Relaxed structures from a DFT study of Si on C's site at the antiphase boundary on (110) in SiC (F-43m)

They can include metastable forms and reference structures, such as a clean host or a free molecule. Learned potentials proposed many of the starting structures, and made any amorphous part.

A guest at one site (C175Si177), relaxed in r2SCAN:
352
Lattice="6.1609 -8.7129 0 6.1609 8.7129 0 0 0 34.0665" pbc="T T T"
C 6.16 -5.242 0.593
Si 4.605 -1.954 0.624
Si 7.716 -1.954 0.624
C 3.078 -0.886 0.634
C 9.242 -0.886 0.634
Si 4.616 -6.334 0.652
Si 7.705 -6.334 0.652
Si 1.539 -1.976 0.654
Si 10.782 -1.976 0.654
C 6.16 -0.883 0.653
Si 4.622 2.379 0.662
Si 7.699 2.379 0.662
C 3.081 3.471 0.668
C 6.16 3.471 0.671
C 9.24 3.471 0.668
C 6.16 7.826 0.661
Si 6.16 -4.011 2.013
Si 6.16 -8.518 2.212
Si 3.074 -4.149 2.21
Si 9.247 -4.149 2.21
C 4.584 -3.01 2.157
C 7.737 -3.01 2.157
Si 3.101 0.171 2.188
Si 6.16 0.196 2.208
Si 9.219 0.171 2.188
C 1.577 1.237 2.157
C 10.744 1.237 2.157
C 4.626 1.285 2.197
C 7.695 1.285 2.197
Si 6.16 4.564 2.217
C 4.623 5.655 2.197
C 7.698 5.655 2.197
Si 1.541 -1.974 3.737
Si 4.621 -1.973 3.736
Si 7.7 -1.973 3.736
Si 10.78 -1.974 3.737
Si 1.747 2.227 3.732
Si 10.574 2.227 3.732
Si 4.653 2.376 3.738
Si 7.668 2.376 3.738
Si 6.16 -5.239 3.798
C 3.084 -0.891 3.771
C 6.16 -0.891 3.771
C 9.237 -0.891 3.772
C 3.15 3.469 3.773
C 6.161 3.471 3.774
C 9.171 3.469 3.773
C 6.16 7.828 3.773
Si 6.161 -8.517 5.336
Si 3.074 -4.146 5.335
Si 9.248 -4.146 5.335
C 4.585 -3.013 5.293
C 7.736 -3.013 5.293
Si 6.161 0.201 5.334
C 1.578 1.235 5.302
C 10.743 1.235 5.302
C 4.626 1.282 5.258
C 7.696 1.282 5.258
Si 6.161 4.568 5.331
C 4.623 5.653 5.258
C 7.698 5.653 5.258
Si 3.103 0.172 5.36
Si 9.219 0.172 5.36
Si 6.161 -4.002 5.573
Si 4.619 -6.334 6.793
Si 7.703 -6.334 6.793
Si 1.539 -1.987 6.793
Si 4.61 -1.967 6.822
Si 7.712 -1.967 6.822
Si 10.783 -1.987 6.793
Si 4.622 2.369 6.783
Si 7.699 2.369 6.783
C 6.161 -0.886 6.926
C 3.083 3.467 6.915
C 6.161 3.466 6.914
C 9.239 3.467 6.915
C 6.161 7.82 6.923
C 6.161 -5.221 7.015
C 3.083 -0.898 6.955
C 9.238 -0.898 6.955
C 3.075 -0.191 8.422
C 6.161 -0.196 8.412
C 9.246 -0.191 8.422
C 3.078 4.154 8.406
C 6.161 4.151 8.404
C 9.244 4.154 8.406
C 6.161 8.513 8.407
C 6.161 -4.568 8.488
Si 1.535 0.9 8.544
Si 4.619 0.897 8.541
Si 7.702 0.897 8.541
Si 10.786 0.9 8.544
Si 4.621 5.245 8.536
Si 7.701 5.245 8.536
Si 4.627 -3.469 8.562
Si 7.695 -3.469 8.562
Si 6.161 -5.663 10.029
Si 3.077 -1.295 9.997
Si 6.161 -1.297 9.993
Si 9.244 -1.295 9.997
Si 3.079 3.055 9.99
Si 6.161 3.056 9.987
Si 9.243 3.055 9.99
Si 6.161 7.413 9.987
C 4.617 -2.375 10.073
C 7.705 -2.375 10.073
C 1.54 1.972 10.074
C 4.62 1.977 10.064
C 7.701 1.977 10.064
C 10.782 1.972 10.074
C 4.621 6.331 10.06
C 7.701 6.331 10.06
C 3.08 -0.203 11.547
C 6.161 -0.201 11.543
C 9.242 -0.203 11.547
C 3.08 4.154 11.54
C 6.161 4.154 11.538
C 9.242 4.154 11.54
C 6.161 8.508 11.541
C 6.161 -4.556 11.563
Si 4.62 -3.471 11.584
Si 7.702 -3.471 11.584
Si 1.541 0.881 11.582
Si 4.62 0.885 11.577
Si 7.702 0.885 11.577
Si 10.781 0.881 11.582
Si 4.621 5.24 11.574
Si 7.701 5.24 11.574
Si 6.161 -5.651 13.104
C 4.621 -2.382 13.113
C 7.701 -2.382 13.113
Si 3.081 -1.296 13.095
Si 6.161 -1.295 13.094
Si 9.241 -1.296 13.095
C 1.54 1.973 13.112
C 4.621 1.974 13.108
C 7.701 1.974 13.108
C 10.782 1.973 13.112
Si 3.08 3.061 13.092
Si 6.161 3.061 13.09
Si 9.242 3.061 13.092
C 4.62 6.329 13.107
C 7.702 6.329 13.107
Si 6.161 7.416 13.091
C 6.161 -4.56 14.642
Si 4.621 -3.471 14.644
Si 7.701 -3.471 14.644
C 3.08 -0.204 14.636
C 6.161 -0.203 14.634
C 9.242 -0.204 14.636
Si 1.54 0.885 14.643
Si 4.621 0.886 14.64
Si 7.701 0.886 14.64
Si 10.782 0.885 14.643
C 3.08 4.152 14.634
C 6.161 4.152 14.632
C 9.242 4.152 14.634
Si 4.621 5.241 14.64
Si 7.701 5.241 14.64
C 6.161 8.508 14.634
Si 6.161 -5.651 16.18
C 4.621 -2.382 16.177
C 7.701 -2.382 16.177
Si 3.081 -1.295 16.177
Si 6.161 -1.294 16.176
Si 9.242 -1.295 16.177
C 1.54 1.973 16.177
C 4.621 1.974 16.175
C 7.701 1.974 16.175
C 10.782 1.973 16.177
Si 3.08 3.062 16.176
Si 6.161 3.062 16.175
Si 9.242 3.062 16.176
C 4.621 6.33 16.175
C 7.701 6.33 16.175
Si 6.161 7.418 16.175
C 6.161 -4.56 17.72
Si 4.621 -3.471 17.711
Si 7.701 -3.471 17.711
C 3.081 -0.204 17.718
C 6.161 -0.203 17.717
C 9.242 -0.204 17.718
Si 1.54 0.885 17.711
Si 4.621 0.885 17.71
Si 7.701 0.885 17.71
Si 10.782 0.885 17.711
C 3.08 4.153 17.717
C 6.161 4.153 17.716
C 9.242 4.153 17.717
Si 4.621 5.241 17.71
Si 7.701 5.241 17.71
C 6.161 8.508 17.717
C 4.621 -2.383 19.242
C 7.701 -2.383 19.242
C 1.54 1.973 19.242
C 4.621 1.974 19.242
C 7.701 1.974 19.242
C 10.782 1.973 19.242
C 4.621 6.33 19.242
C 7.701 6.33 19.242
Si 6.161 -5.652 19.26
Si 3.081 -1.296 19.259
Si 6.161 -1.295 19.259
Si 9.241 -1.296 19.259
Si 3.08 3.061 19.258
Si 6.161 3.061 19.258
Si 9.242 3.061 19.258
Si 6.161 7.417 19.258
C 6.161 -4.559 20.809
Si 4.621 -3.472 20.773
Si 7.701 -3.472 20.773
C 3.08 -0.202 20.808
C 6.161 -0.202 20.808
C 9.241 -0.202 20.808
Si 1.54 0.884 20.773
Si 4.621 0.884 20.772
Si 7.701 0.884 20.772
Si 10.782 0.884 20.773
C 3.08 4.154 20.808
C 6.161 4.154 20.808
C 9.242 4.154 20.808
Si 4.621 5.24 20.772
Si 7.701 5.24 20.772
C 6.161 8.51 20.808
C 4.621 -2.38 22.283
C 7.701 -2.38 22.283
C 1.54 1.976 22.283
C 4.621 1.976 22.283
C 7.701 1.976 22.283
C 10.782 1.976 22.283
C 4.621 6.332 22.284
C 7.701 6.332 22.284
Si 6.161 -5.656 22.357
Si 3.08 -1.299 22.357
Si 6.161 -1.299 22.357
Si 9.241 -1.299 22.357
Si 3.08 3.057 22.358
Si 6.161 3.057 22.358
Si 9.242 3.057 22.358
Si 6.161 7.413 22.358
Si 4.621 -3.463 23.804
Si 7.701 -3.463 23.804
Si 1.54 0.893 23.805
Si 4.621 0.894 23.805
Si 7.701 0.894 23.805
Si 10.781 0.893 23.805
Si 4.62 5.25 23.806
Si 7.701 5.25 23.806
C 6.161 -4.556 23.933
C 3.08 -0.2 23.935
C 6.161 -0.199 23.935
C 9.241 -0.2 23.935
C 3.08 4.157 23.935
C 6.161 4.157 23.936
C 9.241 4.157 23.935
C 6.161 8.513 23.935
C 6.161 -5.244 25.415
C 3.08 -0.888 25.418
C 6.161 -0.887 25.419
C 9.241 -0.888 25.418
C 3.08 3.468 25.419
C 6.161 3.468 25.42
C 9.241 3.468 25.419
C 6.161 7.824 25.419
Si 4.62 -6.338 25.548
Si 7.701 -6.338 25.548
Si 1.54 -1.982 25.55
Si 4.621 -1.981 25.547
Si 7.701 -1.981 25.547
Si 10.781 -1.982 25.55
Si 4.62 2.375 25.549
Si 7.701 2.375 25.549
Si 6.161 -8.502 26.997
Si 3.08 -4.145 26.997
Si 6.161 -4.145 26.99
Si 9.241 -4.145 26.997
Si 3.08 0.212 26.995
Si 6.161 0.212 26.996
Si 9.241 0.212 26.995
Si 6.161 4.568 26.998
C 4.621 -3.064 27.068
C 7.701 -3.064 27.068
C 1.54 1.292 27.069
C 4.62 1.293 27.072
C 7.701 1.293 27.072
C 10.781 1.292 27.069
C 4.62 5.649 27.072
C 7.701 5.649 27.072
C 6.161 -5.242 28.535
C 3.08 -0.886 28.544
C 6.161 -0.885 28.545
C 9.241 -0.886 28.544
C 3.08 3.471 28.547
C 6.161 3.471 28.549
C 9.241 3.471 28.547
C 6.161 7.826 28.547
Si 4.621 -6.329 28.579
Si 7.7 -6.329 28.579
Si 1.54 -1.972 28.583
Si 4.62 -1.971 28.578
Si 7.701 -1.971 28.578
Si 10.781 -1.972 28.583
Si 4.62 2.385 28.583
Si 7.701 2.385 28.583
Si 6.16 -8.507 30.097
Si 3.08 -4.148 30.097
Si 6.16 -4.147 30.079
Si 9.241 -4.148 30.097
C 4.62 -3.06 30.107
C 7.701 -3.06 30.107
Si 3.08 0.207 30.094
Si 6.16 0.209 30.096
Si 9.241 0.207 30.094
C 1.54 1.293 30.11
C 4.62 1.295 30.115
C 7.701 1.295 30.115
C 10.781 1.293 30.11
Si 6.16 4.564 30.1
C 4.62 5.651 30.115
C 7.701 5.651 30.115
Si 4.622 -6.33 31.639
Si 7.699 -6.33 31.639
C 6.16 -5.242 31.607
Si 1.54 -1.974 31.649
Si 4.619 -1.972 31.639
Si 7.702 -1.972 31.639
Si 10.781 -1.974 31.649
C 3.079 -0.883 31.635
C 6.16 -0.882 31.638
C 9.242 -0.883 31.635
Si 4.62 2.384 31.648
Si 7.701 2.384 31.648
C 3.079 3.472 31.64
C 6.16 3.472 31.643
C 9.242 3.472 31.64
C 6.16 7.828 31.642
Si 6.16 -4.156 33.135
Si 6.16 -8.506 33.184
Si 3.081 -4.152 33.184
Si 9.24 -4.152 33.184
C 4.622 -3.065 33.17
C 7.699 -3.065 33.17
Si 3.075 0.212 33.174
Si 6.16 0.211 33.181
Si 9.246 0.212 33.174
C 1.537 1.298 33.176
C 4.619 1.298 33.185
C 7.702 1.298 33.185
C 10.784 1.298 33.176
Si 6.16 4.559 33.189
C 4.62 5.647 33.186
C 7.701 5.647 33.186

A guest at one site (C175Si177), relaxed in r2SCAN:
352
Lattice="6.1609 -8.7129 0 6.1609 8.7129 0 0 0 34.0665" pbc="T T T"
Si 7.701 -6.186 0.446
C 6.123 -5.189 0.63
Si 4.642 -2.008 0.641
Si 10.761 -2.008 0.641
C 3.118 -0.939 0.633
C 3.118 3.524 0.63
C 6.124 7.774 0.633
Si 4.614 -6.331 0.661
Si 1.54 -1.985 0.663
Si 7.701 -1.985 0.661
C 6.167 -0.894 0.671
C 9.235 -0.894 0.671
Si 4.628 2.382 0.661
Si 7.701 2.384 0.667
C 6.164 3.476 0.671
C 9.239 3.477 0.671
Si 3.081 -4.151 2.222
Si 6.162 -4.151 2.223
Si 9.24 -4.151 2.223
C 4.625 -3.067 2.207
C 7.701 -3.069 2.206
Si 3.29 0.052 2.226
Si 12.113 0.052 2.226
Si 6.194 0.201 2.222
Si 9.208 0.201 2.222
Si 1.54 1.292 2.2
C 4.692 1.295 2.206
C 7.701 1.296 2.206
C 10.711 1.295 2.206
Si 6.16 4.562 2.222
C 4.617 5.646 2.207
C 7.701 5.652 2.206
Si 4.615 -6.329 3.75
Si 1.54 -1.983 3.749
Si 4.627 2.384 3.75
Si 7.701 2.385 3.743
C 6.124 -5.19 3.826
Si 4.642 -2.008 3.771
Si 7.701 -1.984 3.751
Si 10.761 -2.008 3.771
C 3.117 -0.941 3.823
C 6.167 -0.895 3.782
C 9.236 -0.895 3.782
C 3.118 3.523 3.826
C 6.164 3.475 3.782
C 9.239 3.475 3.782
C 6.124 7.771 3.823
Si 7.701 -6.184 3.953
Si 6.156 -8.505 5.348
Si 3.079 -4.148 5.343
C 4.619 -3.066 5.296
C 7.701 -3.063 5.276
Si 3.085 0.208 5.348
Si 6.162 0.208 5.335
Si 9.24 0.208 5.335
C 1.54 1.294 5.344
C 4.621 1.292 5.262
C 7.701 1.292 5.258
C 10.781 1.292 5.262
Si 6.162 4.565 5.343
C 4.623 5.646 5.296
C 7.701 5.646 5.269
Si 6.145 -4.126 5.375
Si 9.257 -4.126 5.375
Si 4.621 -6.341 6.792
Si 1.54 -1.981 6.793
Si 4.616 -1.975 6.804
Si 7.701 -1.977 6.796
Si 10.786 -1.975 6.804
Si 4.621 2.372 6.792
Si 7.701 2.37 6.787
Si 7.701 -6.339 6.853
C 6.161 -5.245 6.94
C 3.079 -0.886 6.931
C 6.16 -0.885 6.922
C 9.242 -0.885 6.922
C 3.08 3.467 6.94
C 6.162 3.464 6.921
C 9.241 3.464 6.921
C 6.162 7.827 6.931
C 6.161 -4.554 8.421
C 3.08 -0.199 8.416
C 6.161 -0.199 8.409
C 9.242 -0.199 8.409
C 3.081 4.159 8.421
C 6.161 4.155 8.406
C 9.242 4.155 8.406
C 6.162 8.513 8.416
Si 4.62 -3.462 8.544
Si 7.701 -3.46 8.544
Si 4.62 0.893 8.54
Si 7.701 0.893 8.537
Si 10.782 0.893 8.54
Si 7.701 5.249 8.537
Si 4.621 5.251 8.544
Si 1.54 0.891 8.57
Si 6.161 -5.655 9.997
Si 3.08 -1.3 9.992
Si 6.16 -1.299 9.989
Si 9.242 -1.299 9.989
Si 3.08 3.058 9.997
Si 6.161 3.057 9.987
Si 9.242 3.057 9.987
Si 6.161 7.413 9.992
C 4.62 -2.38 10.067
C 7.701 -2.379 10.066
C 1.54 1.978 10.084
C 4.62 1.976 10.063
C 7.701 1.976 10.06
C 10.782 1.976 10.063
C 4.621 6.333 10.067
C 7.701 6.331 10.062
C 6.161 -4.557 11.544
C 3.08 -0.203 11.542
C 6.161 -0.202 11.539
C 9.242 -0.202 11.539
C 3.081 4.156 11.544
C 6.161 4.154 11.538
C 9.241 4.154 11.538
C 6.161 8.51 11.542
Si 4.62 -3.472 11.577
Si 7.701 -3.471 11.577
Si 1.54 0.884 11.587
Si 4.62 0.884 11.575
Si 7.701 0.885 11.573
Si 10.782 0.884 11.575
Si 4.621 5.241 11.577
Si 7.701 5.24 11.574
Si 6.161 -5.652 13.093
C 4.621 -2.383 13.108
C 7.701 -2.382 13.107
Si 3.081 -1.296 13.091
Si 6.161 -1.295 13.09
Si 9.242 -1.295 13.09
C 1.54 1.974 13.114
C 4.62 1.974 13.106
C 7.701 1.974 13.105
C 10.782 1.974 13.106
Si 3.08 3.061 13.093
Si 6.161 3.061 13.089
Si 9.242 3.061 13.089
C 4.621 6.33 13.108
C 7.701 6.329 13.106
Si 6.161 7.417 13.091
C 6.161 -4.559 14.633
Si 4.621 -3.471 14.639
Si 7.701 -3.471 14.639
C 3.08 -0.204 14.632
C 6.161 -0.203 14.631
C 9.242 -0.203 14.631
Si 1.54 0.885 14.642
Si 4.62 0.885 14.638
Si 7.701 0.885 14.637
Si 10.782 0.885 14.638
C 3.08 4.153 14.633
C 6.161 4.153 14.631
C 9.242 4.153 14.631
Si 4.621 5.242 14.639
Si 7.701 5.241 14.638
C 6.161 8.509 14.632
Si 6.161 -5.651 16.174
C 4.621 -2.382 16.173
C 7.701 -2.382 16.173
Si 3.08 -1.295 16.173
Si 6.161 -1.294 16.173
Si 9.241 -1.294 16.173
C 1.54 1.974 16.175
C 4.621 1.974 16.173
C 7.701 1.974 16.172
C 10.782 1.974 16.173
Si 3.08 3.062 16.174
Si 6.161 3.062 16.172
Si 9.241 3.062 16.172
C 4.621 6.331 16.173
C 7.701 6.33 16.173
Si 6.161 7.418 16.173
C 6.161 -4.56 17.715
Si 4.621 -3.471 17.708
Si 7.701 -3.471 17.708
C 3.08 -0.204 17.715
C 6.161 -0.203 17.714
C 9.241 -0.203 17.714
Si 1.54 0.885 17.708
Si 4.621 0.885 17.707
Si 7.701 0.886 17.707
Si 10.782 0.885 17.707
C 3.08 4.153 17.715
C 6.161 4.153 17.714
C 9.241 4.153 17.714
Si 4.621 5.242 17.708
Si 7.701 5.242 17.707
C 6.161 8.509 17.715
C 4.621 -2.382 19.239
C 7.701 -2.382 19.239
C 1.54 1.974 19.239
C 4.621 1.974 19.239
C 7.701 1.974 19.239
C 10.782 1.974 19.239
C 4.621 6.33 19.239
C 7.701 6.33 19.239
Si 6.161 -5.652 19.256
Si 3.08 -1.296 19.256
Si 6.161 -1.295 19.256
Si 9.241 -1.295 19.256
Si 3.08 3.061 19.256
Si 6.161 3.061 19.256
Si 9.241 3.061 19.256
Si 6.161 7.417 19.256
C 6.161 -4.558 20.805
Si 4.621 -3.472 20.769
Si 7.701 -3.472 20.769
C 3.08 -0.202 20.805
C 6.161 -0.202 20.806
C 9.241 -0.202 20.806
Si 1.54 0.884 20.769
Si 4.621 0.884 20.77
Si 7.701 0.885 20.77
Si 10.782 0.884 20.77
C 3.08 4.155 20.805
C 6.161 4.154 20.806
C 9.241 4.154 20.806
Si 4.621 5.241 20.769
Si 7.701 5.241 20.77
C 6.161 8.511 20.805
C 4.621 -2.38 22.28
C 7.701 -2.379 22.28
C 1.54 1.977 22.278
C 4.621 1.976 22.281
C 7.701 1.976 22.281
C 10.782 1.976 22.281
C 4.621 6.333 22.28
C 7.701 6.332 22.281
Si 6.161 -5.655 22.354
Si 3.08 -1.299 22.354
Si 6.161 -1.299 22.355
Si 9.242 -1.299 22.355
Si 3.08 3.058 22.354
Si 6.161 3.057 22.355
Si 9.241 3.057 22.355
Si 6.161 7.414 22.354
Si 4.621 -3.463 23.802
Si 7.701 -3.462 23.802
Si 1.54 0.894 23.799
Si 4.62 0.894 23.803
Si 7.701 0.894 23.803
Si 10.782 0.894 23.803
Si 7.701 5.25 23.803
Si 4.621 5.25 23.802
C 6.161 -4.555 23.93
C 3.08 -0.2 23.931
C 6.161 -0.199 23.933
C 9.241 -0.199 23.933
C 3.08 4.158 23.93
C 6.161 4.157 23.933
C 9.242 4.157 23.933
C 6.161 8.513 23.931
C 6.161 -5.243 25.414
C 3.081 -0.889 25.415
C 6.161 -0.887 25.417
C 9.241 -0.887 25.417
C 3.08 3.47 25.414
C 6.161 3.468 25.418
C 9.241 3.468 25.418
C 6.161 7.824 25.415
Si 4.621 -6.337 25.547
Si 7.701 -6.336 25.538
Si 1.54 -1.982 25.547
Si 4.621 -1.981 25.545
Si 7.701 -1.98 25.546
Si 10.781 -1.981 25.545
Si 4.62 2.376 25.547
Si 7.701 2.375 25.548
Si 6.161 -8.502 26.991
Si 3.081 -4.145 26.996
Si 6.161 -4.143 26.991
Si 9.242 -4.143 26.991
Si 3.08 0.211 26.991
Si 6.161 0.212 26.996
Si 9.242 0.212 26.996
Si 6.161 4.568 26.996
C 4.621 -3.063 27.067
C 7.701 -3.062 27.068
C 1.54 1.292 27.055
C 4.62 1.293 27.069
C 7.701 1.293 27.072
C 10.782 1.293 27.069
C 4.621 5.649 27.067
C 7.701 5.648 27.069
C 6.161 -5.24 28.538
C 3.081 -0.887 28.54
C 6.161 -0.885 28.546
C 9.242 -0.885 28.546
C 3.081 3.473 28.538
C 6.161 3.471 28.547
C 9.242 3.471 28.547
C 6.161 7.826 28.54
Si 4.621 -6.328 28.581
Si 7.701 -6.327 28.56
Si 1.54 -1.973 28.581
Si 4.62 -1.972 28.578
Si 7.701 -1.97 28.58
Si 10.782 -1.972 28.578
Si 4.62 2.385 28.581
Si 7.701 2.385 28.584
Si 6.162 -8.505 30.087
Si 3.08 -4.15 30.099
Si 6.16 -4.147 30.088
Si 9.242 -4.147 30.088
C 4.62 -3.06 30.109
C 7.701 -3.059 30.111
Si 3.079 0.208 30.087
Si 6.161 0.209 30.098
Si 9.242 0.209 30.098
C 1.54 1.293 30.075
C 4.62 1.295 30.113
C 7.701 1.295 30.117
C 10.782 1.295 30.113
Si 6.161 4.563 30.099
C 4.622 5.653 30.109
C 7.701 5.651 30.115
Si 4.621 -6.332 31.648
Si 7.701 -6.335 31.592
C 6.162 -5.243 31.625
Si 1.54 -1.972 31.647
Si 4.616 -1.967 31.638
Si 7.701 -1.969 31.645
Si 10.787 -1.967 31.638
C 3.078 -0.88 31.632
C 6.16 -0.881 31.642
C 9.243 -0.881 31.642
Si 4.62 2.381 31.648
C 3.079 3.47 31.625
C 6.161 3.469 31.643
C 9.241 3.469 31.643
C 6.163 7.832 31.632
Si 7.701 2.38 31.653
C 1.54 1.293 33.104
Si 6.156 -8.51 33.18
Si 3.079 -4.152 33.185
Si 6.145 -4.13 33.154
Si 9.258 -4.13 33.154
C 4.618 -3.063 33.159
C 7.701 -3.061 33.178
Si 3.085 0.203 33.18
Si 6.162 0.202 33.193
Si 9.24 0.202 33.193
C 4.622 1.294 33.191
C 7.701 1.294 33.194
C 10.781 1.294 33.191
Si 6.162 4.561 33.185
C 7.701 5.649 33.185
C 4.623 5.65 33.159
